Relaxed structures from a DFT study of one NH3 molecule in amorphous SiO2 with one OH group to six Si (modelled as Si36O75H6)

They can include metastable forms, forms that only their symmetry keeps from distorting, and reference structures, such as a clean host or a free molecule. Many lattices were held, and may come from another functional. Learned potentials proposed many of the starting structures, and made any amorphous part.

A cell of the film with one added NH3 (9 H, 1 N, 75 O and 36 Si atoms), relaxed in r2SCAN+rVV10:
121
Lattice="11.7475 0.0264 -0.0917 0.0264 11.8436 -0.0586 -0.0916 -0.0584 12.0127" pbc="T T T"
Si 2.794 6.458 0.087
Si 5.588 10.471 0.115
O 9.148 10.775 0.289
Si 9.973 7.441 0.364
O 1.941 7.793 0.439
O 9.583 5.889 0.457
O 0.52 9.984 0.473
Si 9.521 0.462 0.642
O 2.033 5.131 0.572
O 4.265 6.672 0.73
O 11.14 0.501 0.812
Si 10.016 4.364 0.775
O 4.948 9.271 0.971
O 5.962 11.773 0.985
Si 2.701 1.571 1.14
O 1.97 0.151 1.386
Si 0.549 11.294 1.408
O 11.435 4.375 1.528
O 1.737 2.75 1.645
O 8.891 3.655 1.707
Si 1.291 4.29 1.722
Si 4.79 7.851 1.716
O 10.432 8.029 1.788
O 8.934 1.03 2.045
O 4.09 1.603 1.951
O 6.639 2.248 2.12
Si 5.579 1.023 2.181
O 6.22 7.438 2.361
Si 8.204 2.412 2.504
O 3.626 8.015 2.84
O 7.45 9.734 2.799
O 0.281 10.881 2.948
O 1.73 4.968 3.115
Si 10.181 7.751 3.354
Si 7.199 8.263 3.372
H 7.921 10.397 3.435
O 5.666 0.292 3.618
O 8.61 7.488 3.631
O 11.013 6.433 3.774
O 8.356 2.582 4.122
Si 3.283 8.792 4.202
O 10.778 9.008 4.169
H 9.49 11.763 4.17
O 1.702 9.077 4.335
Si 0.325 9.954 4.268
O 4.153 10.135 4.266
N 8.657 11.315 4.549
O 2.246 2.875 4.604
Si 1.913 4.46 4.627
O 6.979 4.669 4.695
O 6.445 8.285 4.813
Si 4.818 11.516 4.753
H 8.01 0.222 4.906
O 4.928 2.687 4.967
H 5.29 3.585 4.973
O 9.666 4.612 5.053
Si 10.918 5.595 5.15
O 3.524 0.6 5.213
Si 8.276 3.819 5.183
H 6.68 5.427 5.229
O 3.162 5.185 5.343
Si 3.467 2.198 5.429
O 0.522 4.695 5.442
H 3.26 6.154 5.395
O 3.86 7.829 5.414
H 8.937 10.811 5.388
O 0.15 10.894 5.569
Si 5.413 7.873 5.959
O 5.817 11.277 6.008
O 10.742 6.665 6.344
O 5.854 6.399 6.475
O 8.129 3.456 6.771
H 0.224 3.338 6.924
O 3.071 2.486 6.985
O 5.502 8.924 7.165
Si 0.025 10.745 7.179
Si 6.149 10.401 7.329
O 11.369 2.895 7.427
O 5.041 4.11 7.476
O 7.742 10.224 7.49
O 10.303 10.251 7.516
O 1.112 9.645 7.616
O 0.313 0.316 7.918
Si 5.686 5.537 7.852
Si 10.165 6.719 7.854
O 9.061 7.931 7.949
Si 3.635 3.555 8.039
Si 8.332 4.215 8.205
O 9.566 5.252 8.184
O 2.309 7.417 8.215
Si 9.028 9.542 8.203
O 2.625 4.809 8.273
O 7.091 5.217 8.53
Si 0.054 1.755 8.598
O 5.51 11.102 8.634
Si 1.969 8.903 8.743
O 4.686 6.359 8.809
O 11.399 7.016 8.835
O 3.401 9.612 8.929
Si 3.065 6.211 8.951
O 3.114 0.333 9.303
O 8.442 3.117 9.39
O 10.575 1.626 9.543
O 1.331 2.196 9.486
O 3.867 2.839 9.471
Si 4.128 10.932 9.467
H 11.225 7.156 9.785
O 8.977 9.855 9.791
Si 2.79 1.749 9.997
O 1.215 8.978 10.172
Si 9.486 2.417 10.413
O 2.76 6.26 10.512
O 4.384 10.845 11.048
Si 8.354 9.686 11.277
O 6.769 9.917 11.27
O 8.856 1.316 11.432
O 10.119 3.562 11.366
O 11.161 7.683 11.401
O 2.897 1.696 11.586
Si 0.749 8.601 11.658
O 8.616 8.172 11.785

A cell of the film with one added NH3 (9 H, 1 N, 75 O and 36 Si atoms), relaxed in r2SCAN+rVV10:
121
Lattice="11.7475 0.0264 -0.0917 0.0264 11.8436 -0.0586 -0.0916 -0.0584 12.0127" pbc="T T T"
Si 2.805 6.425 0.097
Si 5.58 10.443 0.105
O 9.11 10.766 0.273
Si 9.981 7.443 0.373
O 2.017 5.098 0.542
O 9.607 5.893 0.546
O 1.952 7.759 0.452
O 0.523 9.947 0.513
Si 9.507 0.438 0.67
Si 10.036 4.359 0.838
O 4.26 6.644 0.783
O 11.123 0.458 0.861
O 4.929 9.263 0.99
O 6.007 11.732 0.984
Si 2.706 1.571 1.116
O 1.971 0.148 1.32
Si 0.566 11.275 1.421
O 11.453 4.346 1.605
O 1.762 2.739 1.685
O 8.907 3.624 1.747
Si 1.317 4.283 1.739
Si 4.765 7.846 1.749
O 10.413 8.105 1.774
O 4.101 1.549 1.928
O 8.913 0.985 2.083
O 6.64 2.222 2.146
Si 5.591 0.992 2.165
O 6.198 7.468 2.41
Si 8.207 2.382 2.537
O 7.477 9.791 2.845
O 3.609 8.016 2.877
O 0.388 10.896 2.985
O 1.809 5.002 3.091
H 6.956 10.571 3.094
Si 10.168 7.822 3.338
Si 7.171 8.311 3.409
O 5.698 0.177 3.577
O 8.591 7.571 3.602
O 10.978 6.491 3.741
O 8.361 2.578 4.149
H 11.067 2.625 4.19
Si 3.268 8.777 4.248
O 10.762 9.07 4.162
Si 0.342 9.961 4.301
O 4.115 10.137 4.295
O 1.685 9.033 4.394
O 2.269 2.935 4.603
Si 1.949 4.527 4.625
H 10.512 1.16 4.66
H 0.379 1.424 4.71
O 6.993 4.667 4.721
N 11.224 1.863 4.847
O 6.429 8.368 4.843
Si 4.794 11.52 4.752
O 4.967 2.696 4.864
H 5.39 3.569 4.902
O 9.691 4.631 5.009
O 3.519 0.651 5.112
Si 10.924 5.65 5.122
Si 8.309 3.83 5.194
O 3.218 5.213 5.341
H 6.697 5.427 5.253
Si 3.513 2.247 5.38
O 0.556 4.819 5.381
H 3.303 6.178 5.447
O 3.878 7.836 5.46
O 0.191 10.897 5.606
Si 5.429 7.903 6.005
O 5.764 11.307 6.025
O 10.701 6.717 6.311
H 11.29 2.465 6.412
O 5.92 6.436 6.498
O 8.194 3.483 6.785
O 3.184 2.481 6.951
O 5.509 8.957 7.205
Si 0.036 10.721 7.215
Si 6.141 10.445 7.346
O 11.332 2.791 7.374
O 5.109 4.128 7.465
O 10.311 10.23 7.524
O 7.734 10.284 7.487
O 1.117 9.607 7.632
Si 10.15 6.77 7.828
Si 5.752 5.55 7.866
O 9 7.944 7.912
O 0.332 0.268 7.991
Si 3.7 3.559 8.017
Si 8.405 4.227 8.225
O 9.621 5.287 8.203
Si 9.005 9.557 8.176
O 2.699 4.816 8.26
O 2.348 7.408 8.252
Si 0.05 1.742 8.601
O 7.15 5.215 8.552
O 5.5 11.142 8.654
O 4.747 6.371 8.819
O 11.376 7.152 8.791
Si 1.981 8.891 8.767
O 3.403 9.627 8.941
Si 3.127 6.204 8.964
O 3.093 0.346 9.328
O 1.356 2.254 9.422
O 3.913 2.834 9.448
O 8.529 3.123 9.402
Si 4.115 10.953 9.479
O 10.663 1.619 9.66
H 11.212 7.225 9.749
O 8.954 9.849 9.773
Si 2.79 1.789 9.975
O 1.242 8.971 10.204
Si 9.54 2.423 10.464
O 2.83 6.236 10.528
O 4.375 10.857 11.063
Si 8.341 9.664 11.255
O 6.748 9.858 11.263
O 10.143 3.584 11.419
O 11.176 7.655 11.411
O 8.872 1.338 11.48
O 2.888 1.766 11.571
Si 0.761 8.577 11.679
O 8.625 8.15 11.758

A cell of the film with one added NH3 (9 H, 1 N, 75 O and 36 Si atoms), relaxed in r2SCAN+rVV10:
121
Lattice="11.7475 0.0264 -0.0917 0.0264 11.8436 -0.0586 -0.0916 -0.0584 12.0127" pbc="T T T"
Si 2.823 6.475 0.091
Si 5.617 10.508 0.099
O 9.168 10.741 0.265
Si 9.99 7.42 0.359
O 9.609 5.865 0.492
O 1.945 7.782 0.469
O 0.551 9.979 0.482
Si 9.542 0.425 0.641
O 2.144 5.122 0.621
O 4.309 6.756 0.692
O 11.163 0.487 0.799
Si 10.067 4.341 0.802
O 4.914 9.376 1.005
O 6.06 11.79 0.976
Si 2.742 1.575 1.149
O 2.003 0.159 1.379
Si 0.579 11.297 1.409
O 11.501 4.387 1.528
O 1.806 2.759 1.693
O 8.965 3.601 1.744
Si 4.784 7.935 1.708
Si 1.352 4.298 1.75
O 10.433 8.05 1.77
O 4.152 1.605 1.95
H 5.6 5.054 1.984
O 8.95 0.953 2.055
Si 5.638 1.016 2.179
O 6.702 2.234 2.186
O 6.224 7.538 2.343
Si 8.292 2.35 2.555
H 4.928 3.812 2.836
O 3.627 8.018 2.844
N 5.304 4.756 2.91
O 7.511 9.814 2.895
O 0.327 10.905 2.952
O 1.766 4.988 3.145
H 4.538 5.361 3.207
H 7.008 10.595 3.173
Si 10.176 7.794 3.338
Si 7.181 8.321 3.414
O 5.694 0.204 3.587
O 8.593 7.557 3.585
O 10.982 6.461 3.76
H 6.388 4.672 4.033
O 8.463 2.518 4.157
Si 3.262 8.795 4.21
O 10.768 9.048 4.151
O 1.684 9.074 4.329
Si 0.321 9.981 4.273
O 4.14 10.137 4.259
O 2.229 2.898 4.64
Si 1.882 4.481 4.667
O 6.397 8.336 4.82
Si 4.79 11.523 4.752
O 6.92 4.539 4.917
O 4.902 2.677 4.995
O 9.608 4.653 5.022
O 3.483 0.607 5.147
Si 10.868 5.615 5.132
Si 8.282 3.759 5.216
H 5.402 3.448 5.321
O 0.467 4.702 5.43
O 3.115 5.214 5.398
O 3.833 7.845 5.423
Si 3.438 2.193 5.456
H 3.201 6.182 5.491
O 0.182 10.899 5.588
Si 5.385 7.895 5.986
O 5.784 11.327 6.007
O 10.715 6.685 6.327
O 5.798 6.459 6.534
O 8.242 3.378 6.808
O 3.058 2.459 7.015
H 0.211 3.35 6.956
O 5.465 8.989 7.157
Si 0.048 10.748 7.195
Si 6.153 10.444 7.316
O 5.023 4.099 7.438
O 11.372 2.907 7.472
O 10.337 10.244 7.543
O 7.743 10.251 7.463
O 1.154 9.663 7.638
Si 5.696 5.518 7.832
Si 10.149 6.741 7.84
O 0.34 0.324 7.93
O 9.034 7.943 7.924
Si 3.63 3.56 8.041
Si 8.373 4.196 8.21
O 9.58 5.271 8.205
O 2.374 7.431 8.227
Si 9.024 9.556 8.169
O 2.614 4.811 8.274
O 7.1 5.163 8.492
Si 0.065 1.752 8.623
O 5.526 11.15 8.63
O 11.397 7.077 8.796
Si 2.005 8.909 8.76
O 4.712 6.27 8.88
Si 3.089 6.198 8.967
O 3.429 9.631 8.979
O 3.118 0.358 9.307
O 8.478 3.135 9.433
O 1.332 2.206 9.524
O 3.873 2.863 9.481
Si 4.15 10.972 9.465
O 10.589 1.6 9.568
H 11.239 7.186 9.751
O 8.955 9.85 9.765
Si 2.801 1.771 10.011
O 1.245 8.959 10.188
Si 9.511 2.404 10.44
O 2.735 6.259 10.521
O 4.43 10.931 11.047
Si 8.367 9.655 11.253
O 6.775 9.87 11.285
O 10.169 3.534 11.399
O 11.182 7.665 11.402
O 8.868 1.304 11.454
O 2.937 1.724 11.601
Si 0.763 8.591 11.669
O 8.634 8.137 11.753

A cell of the film with one added NH3 (9 H, 1 N, 75 O and 36 Si atoms), relaxed in r2SCAN+rVV10:
121
Lattice="11.7475 0.0264 -0.0917 0.0264 11.8436 -0.0586 -0.0916 -0.0584 12.0127" pbc="T T T"
Si 2.772 6.553 0.043
Si 5.581 10.495 0.092
O 9.114 10.794 0.328
Si 9.978 7.444 0.402
O 1.954 7.92 0.351
O 0.462 10.056 0.389
O 1.968 5.254 0.537
O 9.56 5.897 0.47
Si 9.483 0.479 0.678
O 4.241 6.752 0.702
O 11.099 0.549 0.843
Si 9.994 4.374 0.788
O 5.994 11.824 0.919
O 4.954 9.348 1.032
Si 2.712 1.595 1.09
O 1.932 0.203 1.337
Si 0.522 11.328 1.381
O 1.779 2.821 1.534
O 11.428 4.382 1.514
O 8.885 3.661 1.735
Si 1.289 4.344 1.669
Si 4.752 7.903 1.727
O 10.493 7.974 1.831
O 4.077 1.587 1.954
Si 5.579 1.038 2.144
O 8.876 1.037 2.075
O 6.613 2.284 2.149
O 6.177 7.481 2.382
Si 8.182 2.431 2.543
O 3.566 8.04 2.83
O 7.514 9.773 2.826
O 0.296 10.868 2.912
O 1.747 4.994 3.068
H 6.994 10.558 3.062
Si 10.175 7.761 3.396
Si 7.167 8.298 3.391
O 5.71 0.19 3.525
O 8.583 7.532 3.584
O 10.971 6.457 3.909
O 8.331 2.627 4.155
Si 3.248 8.81 4.209
O 10.751 9.04 4.185
O 4.134 10.145 4.233
Si 0.294 9.991 4.267
O 1.671 9.114 4.364
O 2.367 2.882 4.494
Si 1.944 4.446 4.563
Si 4.865 11.489 4.728
O 6.967 4.723 4.759
O 6.417 8.36 4.812
H 5.39 3.593 4.942
O 5.038 2.688 4.971
O 3.613 0.622 5.187
Si 8.248 3.842 5.235
O 9.636 4.64 5.182
Si 10.957 5.538 5.234
O 0.521 4.557 5.347
O 3.142 5.21 5.32
H 6.688 5.505 5.273
Si 3.551 2.221 5.379
H 3.257 6.179 5.36
O 3.845 7.849 5.405
O 0.098 10.95 5.555
O 5.922 11.258 5.911
Si 5.387 8.006 5.996
O 5.874 6.529 6.51
O 10.971 6.491 6.534
H 0.287 3.235 6.847
O 8.057 3.41 6.811
O 3.098 2.537 6.915
H 8.24 0.372 6.955
O 5.403 9.133 7.105
Si -0.01 10.752 7.162
Si 6.343 10.53 7.342
O 11.421 2.889 7.406
O 5.042 4.183 7.446
H 6.947 1.209 7.509
O 1.113 9.664 7.54
O 7.749 9.676 7.528
O 10.286 10.239 7.544
N 7.478 0.345 7.636
Si 5.678 5.616 7.845
O 0.266 0.305 7.948
Si 3.635 3.602 7.989
Si 10.405 6.475 8.049
Si 8.27 4.185 8.243
O 2.61 4.836 8.24
O 9.581 5.099 8.246
O 2.271 7.441 8.161
O 9.468 7.789 8.259
Si 9.131 9.372 8.283
O 7.082 5.257 8.526
H 7.899 0.388 8.567
Si 0.044 1.758 8.607
Si 1.936 8.925 8.695
O 5.538 11.079 8.67
O 4.654 6.404 8.8
Si 3.03 6.246 8.915
O 3.358 9.603 8.971
O 11.637 6.445 9.08
O 3.149 0.336 9.252
O 3.855 2.856 9.407
O 8.314 3.071 9.43
Si 4.14 10.914 9.445
O 10.519 1.69 9.509
O 1.318 2.154 9.52
O 9.001 9.867 9.835
Si 2.814 1.742 9.959
H 11.441 6.755 9.983
O 1.069 8.988 10.064
Si 9.434 2.432 10.428
O 2.744 6.31 10.477
O 4.362 10.841 11.039
Si 8.353 9.69 11.309
O 6.763 9.907 11.271
O 8.831 1.313 11.441
O 10.062 3.585 11.366
O 11.143 7.687 11.416
O 2.985 1.686 11.547
Si 0.697 8.66 11.591
O 8.614 8.197 11.869

A cell of the film with one added NH3 (9 H, 1 N, 75 O and 36 Si atoms), relaxed in r2SCAN+rVV10:
121
Lattice="11.7475 0.0264 -0.0917 0.0264 11.8436 -0.0586 -0.0916 -0.0584 12.0127" pbc="T T T"
Si 2.694 6.596 -0.012
O 8.754 8.268 -0.003
Si 5.611 10.526 0.123
O 9.656 5.851 0.168
Si 10.063 7.395 0.328
O 1.918 7.98 0.325
O 0.49 10.156 0.314
O 9.159 10.813 0.328
O 1.914 5.301 0.512
Si 10.03 4.331 0.578
O 4.187 6.787 0.609
Si 9.483 0.515 0.671
O 11.099 0.593 0.874
O 4.877 9.388 0.996
O 6.015 11.814 1.018
Si 2.706 1.549 1.13
O 1.792 2.823 1.432
O 11.407 4.332 1.414
Si 0.489 11.336 1.411
O 1.911 0.204 1.539
O 8.829 3.687 1.469
Si 1.266 4.325 1.611
Si 4.704 7.921 1.648
O 10.711 7.669 1.773
O 4.091 1.62 1.964
O 8.874 1.096 2.06
Si 5.587 1.067 2.199
O 6.618 2.32 2.221
O 6.139 7.487 2.279
Si 8.233 2.535 2.466
O 3.563 8.026 2.797
O 7.388 9.804 2.906
O 0.175 10.716 2.866
O 1.76 4.895 3.023
H 6.833 10.551 3.171
O 8.6 7.543 3.254
Si 10.22 7.501 3.308
Si 7.165 8.259 3.29
O 5.647 0.284 3.628
H 6.655 4.888 3.574
O 10.788 6.106 3.862
O 8.494 2.967 3.992
O 10.849 8.734 4.13
Si 3.285 8.794 4.183
Si 0.257 9.834 4.215
O 4.247 10.085 4.238
H 6.035 3.534 4.284
O 1.727 9.125 4.352
O 2.474 2.831 4.509
Si 2.089 4.42 4.523
N 6.546 4.401 4.468
O 6.524 8.052 4.777
Si 4.822 11.486 4.794
H 5.918 4.977 5.036
O 3.427 5.141 5.089
Si 8.408 4.097 5.235
O 3.464 0.477 5.279
Si 11.043 5.363 5.292
O 8.474 5.761 5.316
H 3.402 6.099 5.264
H 7.688 6.312 5.257
O 0.812 4.767 5.42
O 3.884 7.812 5.366
O 11.708 10.806 5.389
O 5.007 2.443 5.468
O 10.103 4.059 5.492
Si 3.422 2.071 5.574
Si 5.424 7.8 5.933
O 5.884 11.229 5.989
H 5.354 2.97 6.212
O 5.757 6.323 6.504
O 10.922 6.481 6.454
O 7.891 3.557 6.733
H 11.06 3.216 6.876
O 2.87 2.481 7.047
O 5.57 8.886 7.096
Si -0.005 10.779 7.094
Si 6.264 10.339 7.295
O 1.283 9.906 7.516
O 7.845 10.112 7.478
O 0.156 0.45 7.63
O 4.865 4.081 7.576
O 11.593 3.108 7.687
O 10.427 10.168 7.676
Si 5.56 5.518 7.907
Si 10.235 6.569 7.909
O 9.201 7.848 7.999
Si 3.376 3.621 8.07
O 2.455 4.945 8.145
O 2.261 7.566 8.099
Si 8.18 4.214 8.209
O 9.454 5.188 8.233
Si 9.111 9.449 8.257
Si -0.057 1.712 8.603
O 6.942 5.193 8.625
O 5.644 11.044 8.608
Si 2.006 9.057 8.658
O 4.55 6.388 8.802
Si 2.916 6.319 8.862
O 11.457 6.738 8.94
O 3.473 9.646 8.962
O 3.302 0.412 9.178
O 10.371 1.468 9.412
O 8.3 3.059 9.352
Si 4.247 10.972 9.422
O 3.502 2.993 9.549
O 1.152 1.826 9.672
H 11.264 7.03 9.847
O 8.961 9.746 9.851
Si 2.707 1.66 10.014
O 1.148 9.117 10.026
Si 9.384 2.343 10.328
O 2.587 6.371 10.417
O 4.484 10.94 11.007
O 10.154 3.472 11.203
O 11.134 7.827 11.304
O 8.781 1.315 11.438
Si 8.388 9.666 11.361
O 6.797 9.877 11.364
Si 0.711 8.757 11.527
O 2.961 1.462 11.578

A cell of the film with one added NH3 (9 H, 1 N, 75 O and 36 Si atoms), relaxed in r2SCAN+rVV10:
121
Lattice="11.7475 0.0264 -0.0917 0.0264 11.8436 -0.0586 -0.0916 -0.0584 12.0127" pbc="T T T"
Si 2.695 6.584 -0.006
O 8.744 8.265 -0.004
Si 5.601 10.523 0.124
O 9.651 5.85 0.169
Si 10.055 7.396 0.327
O 1.908 7.961 0.334
O 0.493 10.147 0.322
O 9.156 10.811 0.326
O 1.92 5.28 0.505
Si 10.031 4.332 0.583
O 4.184 6.781 0.62
Si 9.487 0.511 0.668
O 11.103 0.585 0.874
O 4.872 9.384 1.001
O 6.005 11.816 1.013
Si 2.701 1.549 1.134
O 1.776 2.812 1.447
O 11.406 4.342 1.424
Si 0.493 11.329 1.414
O 1.916 0.196 1.538
O 8.829 3.686 1.47
Si 1.265 4.321 1.615
Si 4.699 7.919 1.656
O 10.702 7.676 1.771
O 4.088 1.627 1.965
O 8.875 1.095 2.055
Si 5.583 1.068 2.197
O 6.619 2.316 2.222
O 6.133 7.486 2.288
Si 8.233 2.532 2.465
O 3.556 8.026 2.803
O 7.383 9.806 2.899
O 0.18 10.718 2.873
O 1.769 4.9 3.021
H 6.83 10.554 3.168
O 8.595 7.546 3.257
Si 10.216 7.507 3.307
Si 7.161 8.264 3.293
O 5.642 0.279 3.624
H 6.66 4.893 3.576
O 10.789 6.112 3.857
O 8.496 2.964 3.991
O 10.843 8.739 4.131
Si 3.28 8.792 4.191
Si 0.255 9.835 4.222
O 4.24 10.084 4.244
H 6.041 3.535 4.276
O 1.722 9.122 4.363
O 2.468 2.837 4.513
Si 2.093 4.428 4.523
N 6.55 4.402 4.467
O 6.524 8.066 4.782
Si 4.815 11.488 4.792
H 5.92 4.974 5.036
O 3.433 5.143 5.09
Si 8.413 4.097 5.231
O 3.456 0.48 5.269
Si 11.046 5.372 5.287
O 8.477 5.761 5.314
H 3.411 6.102 5.267
H 7.688 6.309 5.265
O 0.818 4.784 5.418
O 3.885 7.811 5.372
O 11.705 10.807 5.397
O 5.007 2.441 5.454
O 10.11 4.064 5.482
Si 3.421 2.072 5.569
Si 5.426 7.806 5.937
O 5.874 11.237 5.992
H 5.36 2.967 6.195
O 10.92 6.493 6.447
O 5.769 6.33 6.505
O 7.903 3.557 6.732
H 11.045 3.205 6.847
O 2.881 2.476 7.047
O 5.568 8.892 7.1
Si -0.003 10.777 7.102
Si 6.254 10.349 7.299
O 1.269 9.877 7.516
O 7.836 10.13 7.483
O 0.188 0.441 7.647
O 4.876 4.083 7.561
O 11.581 3.1 7.657
O 10.418 10.187 7.684
Si 5.57 5.517 7.904
Si 10.232 6.584 7.899
O 9.193 7.861 7.982
Si 3.397 3.61 8.071
O 2.263 7.547 8.102
Si 8.193 4.216 8.206
O 2.465 4.925 8.164
O 9.459 5.2 8.227
Si 9.103 9.46 8.255
Si -0.044 1.721 8.594
O 6.949 5.189 8.624
O 5.626 11.051 8.61
Si 2.002 9.037 8.659
O 4.558 6.38 8.803
Si 2.926 6.307 8.868
O 11.45 6.765 8.931
O 3.469 9.633 8.955
O 3.269 0.393 9.187
O 10.392 1.471 9.414
O 8.322 3.063 9.35
Si 4.23 10.963 9.424
O 3.548 2.971 9.544
O 1.165 1.878 9.656
H 11.253 7.05 9.84
O 8.952 9.743 9.851
Si 2.712 1.665 10.014
O 1.153 9.105 10.034
Si 9.401 2.344 10.328
O 2.599 6.368 10.422
O 4.47 10.929 11.009
O 10.166 3.47 11.211
O 11.126 7.827 11.304
O 8.792 1.313 11.432
Si 8.38 9.665 11.361
O 6.789 9.878 11.364
Si 0.709 8.747 11.533
O 2.95 1.472 11.58

A cell of the film with one added NH3 (9 H, 1 N, 75 O and 36 Si atoms), relaxed in r2SCAN+rVV10:
121
Lattice="12.1212 -0.1404 -0.359 -0.1419 11.7578 -0.3131 -0.3611 -0.3112 11.8695" pbc="T T T"
O 7.954 0.991 -0.26
O 9.266 9.54 -0.225
O 0.448 0.052 0.031
Si 1.955 0.617 0.174
Si 7.622 4.343 0.186
O 10.503 1.376 0.306
O 8.824 3.343 0.586
O 7.955 5.871 0.56
Si 8.99 1.738 0.73
O 1.786 2.14 0.669
Si 2.245 3.675 0.774
O 6.291 3.782 0.893
O 2.572 11.402 0.92
O 3.495 7.575 1.133
Si 9.752 9.244 1.288
O 11.367 9.259 1.31
O 3.734 3.616 1.372
O 1.283 4.583 1.705
O 9.365 7.75 1.764
Si 5.134 4.141 1.944
Si 8.041 6.831 1.864
O 6.824 7.916 1.887
O 5.064 5.735 2.111
O 8.786 1.222 2.243
O 0.448 7.07 2.28
O 9.122 10.366 2.257
Si 2.124 10.965 2.428
Si 3.985 6.87 2.504
O 1.644 9.422 2.572
Si 0.24 8.625 2.679
Si 1.214 5.75 2.826
O 5.789 10.194 2.777
O 1.048 0.192 3.129
O 8.071 5.823 3.125
Si 6.148 8.667 3.146
O 2.716 6.209 3.25
Si 9.269 0.068 3.283
O 5.494 3.444 3.336
O 3.362 11.11 3.43
O 4.742 7.911 3.483
O 10.775 0.348 3.806
O 5.642 0.889 3.818
O 11.708 8.567 3.801
Si 4.929 11.15 3.767
H 7.933 6.078 4.045
O 0.342 2.552 4.074
O 0.431 5.181 4.112
Si 0.186 0.956 4.246
O 3.351 2.259 4.244
Si 4.975 2.291 4.314
H 7.464 0.595 4.437
O 7.169 8.633 4.394
O 8.273 0.069 4.554
H 2.883 1.899 5.01
Si 0.23 3.865 5.014
O 10.861 3.699 5.312
Si 11.19 8.687 5.316
O 5.042 10.695 5.316
O 9.594 8.997 5.399
O 0.815 0.582 5.698
Si 8.051 8.621 5.733
O 5.507 2.512 5.814
H 5.9 10.624 5.76
O 11.529 7.309 6.097
O 1.346 3.874 6.189
O 4.553 4.903 6.235
O 7.966 7.102 6.287
O -0.103 10.006 6.395
H 3.729 7.953 6.592
H 4.268 5.797 6.655
Si 0.378 11.498 6.732
Si 10.398 4.022 6.827
O 7.362 9.639 6.818
Si 4.804 3.484 6.901
O 8.951 4.738 6.887
N 3.841 7.203 7.274
O 3.393 2.743 7.359
O 11.537 5.026 7.434
O 11.47 0.31 7.549
Si 8.5 6.181 7.511
Si 1.961 3.46 7.624
Si 11.376 6.627 7.559
O 1.75 11.523 7.595
O 10.393 2.697 7.742
H 2.964 7.114 7.787
H 4.56 7.507 7.931
O 9.864 6.872 8.091
O 5.817 3.494 8.167
Si 11.561 1.737 8.31
O 0.909 2.495 8.387
Si 7.218 9.783 8.438
O 2.289 4.699 8.637
O 7.345 6.095 8.612
O 0.357 7.335 8.941
O 3.545 10.199 8.924
O 7.092 11.351 8.873
O 5.869 9.052 9.004
Si 2.111 10.917 9.044
O 8.515 9.057 9.071
H 7.324 5.389 9.281
O 0.931 9.86 9.36
Si 5.667 3.219 9.733
O 11.348 1.517 9.89
Si 4.697 9.696 9.943
O 9.881 11.015 9.93
O 5.719 1.636 10.046
Si 2.904 4.712 10.138
Si 0.381 8.518 10.053
O 4.28 3.866 10.246
O 10.978 8.602 10.166
Si 9.6 9.446 10.201
Si 6.517 0.303 10.479
O 6.941 3.967 10.451
O 3.192 6.248 10.534
O 2.306 0.236 10.579
O 5.329 10.958 10.745
Si 10.926 0.38 10.955
O 4.048 8.649 10.974
O 1.862 4.047 11.176
O 1.417 8.093 11.222
Si 2.943 7.563 11.44

A cell of the film with one added NH3 (9 H, 1 N, 75 O and 36 Si atoms), relaxed in r2SCAN+rVV10:
121
Lattice="12.1212 -0.1404 -0.359 -0.1419 11.7578 -0.3131 -0.3611 -0.3112 11.8695" pbc="T T T"
O 7.945 0.907 -0.188
O 9.262 9.574 -0.229
O 0.409 0.032 0.016
Si 1.919 0.581 0.2
Si 7.6 4.306 0.221
O 10.481 1.366 0.318
O 8.783 3.292 0.634
O 7.924 5.842 0.572
O 1.748 2.091 0.739
Si 8.972 1.686 0.795
Si 2.212 3.628 0.762
O 6.263 3.757 0.925
O 2.528 11.351 0.933
O 3.438 7.706 1.159
O 3.71 3.605 1.34
Si 9.756 9.238 1.273
O 11.373 9.247 1.303
O 1.273 4.594 1.656
O 9.365 7.729 1.704
Si 8.02 6.848 1.844
Si 5.08 4.202 1.911
O 5.013 5.805 1.948
O 6.829 7.962 1.865
O 8.791 1.182 2.308
O 0.446 7.069 2.275
O 9.128 10.335 2.259
Si 3.964 6.923 2.466
Si 2.118 10.949 2.464
O 1.636 9.412 2.64
Si 0.23 8.617 2.691
O 5.775 10.242 2.748
Si 1.219 5.746 2.796
O 8.032 5.87 3.133
Si 6.135 8.716 3.119
O 1.028 0.169 3.151
O 2.727 6.196 3.212
Si 9.236 0.003 3.351
O 5.372 3.643 3.381
O 3.366 11.133 3.445
O 4.751 7.922 3.461
O 5.513 1.034 3.633
Si 4.958 11.273 3.7
O 11.671 8.545 3.803
O 10.752 0.341 3.854
H 7.923 6.177 4.041
O 0.333 2.539 4.057
O 0.438 5.166 4.08
Si 0.163 0.945 4.255
O 3.269 2.386 4.269
Si 4.896 2.389 4.257
O 7.137 8.658 4.383
O 8.233 -0.159 4.575
H 2.826 1.883 4.965
Si 0.235 3.856 4.985
O 10.866 3.683 5.291
Si 11.163 8.7 5.316
O 5.149 10.943 5.275
H 8.162 0.472 5.402
O 9.571 9.011 5.395
H 6.044 10.8 5.613
O 0.81 0.606 5.713
Si 8.026 8.654 5.712
O 5.466 2.595 5.759
O 11.472 7.328 6.117
O 1.335 3.896 6.176
O 7.939 7.117 6.255
O -0.132 10.027 6.385
H 7.69 2.251 6.482
N 7.941 1.286 6.69
O 4.667 4.999 6.668
Si 0.359 11.513 6.737
Si 10.405 4.027 6.797
O 8.941 4.722 6.813
O 7.366 9.669 6.816
Si 4.835 3.422 6.99
H 5.277 5.622 7.085
H 7.176 0.92 7.254
H 8.764 1.307 7.289
O 3.373 2.777 7.336
O 11.521 5.034 7.417
Si 8.468 6.158 7.448
O 11.441 0.331 7.549
Si 1.939 3.495 7.615
Si 11.332 6.631 7.568
O 10.392 2.713 7.74
O 1.86 -0.21 7.931
O 9.803 6.824 8.103
O 5.876 3.203 8.21
Si 11.566 1.752 8.319
O 0.902 2.506 8.37
Si 7.18 9.772 8.433
O 7.235 5.979 8.466
O 2.251 4.711 8.646
O 3.547 10.246 8.917
O 7.039 11.338 8.909
O 0.297 7.328 8.96
O 5.839 9.018 8.96
O 8.48 9.057 9.075
Si 2.099 10.925 9.055
H 7.274 5.347 9.205
O 0.933 9.848 9.352
Si 5.653 3.121 9.802
O 11.334 1.533 9.896
Si 4.67 9.641 9.909
O 9.842 11.046 9.898
Si 0.348 8.525 10.047
Si 2.863 4.662 10.144
O 10.946 8.637 10.142
O 5.655 1.563 10.218
O 4.273 3.855 10.182
Si 9.571 9.476 10.189
O 6.923 3.907 10.48
O 2.278 0.229 10.607
Si 6.487 0.224 10.574
O 3.108 6.156 10.673
O 5.328 10.839 10.796
O 3.988 8.572 10.883
Si 10.897 0.387 10.955
O 1.831 3.893 11.12
O 1.358 8.083 11.227
Si 2.878 7.549 11.447
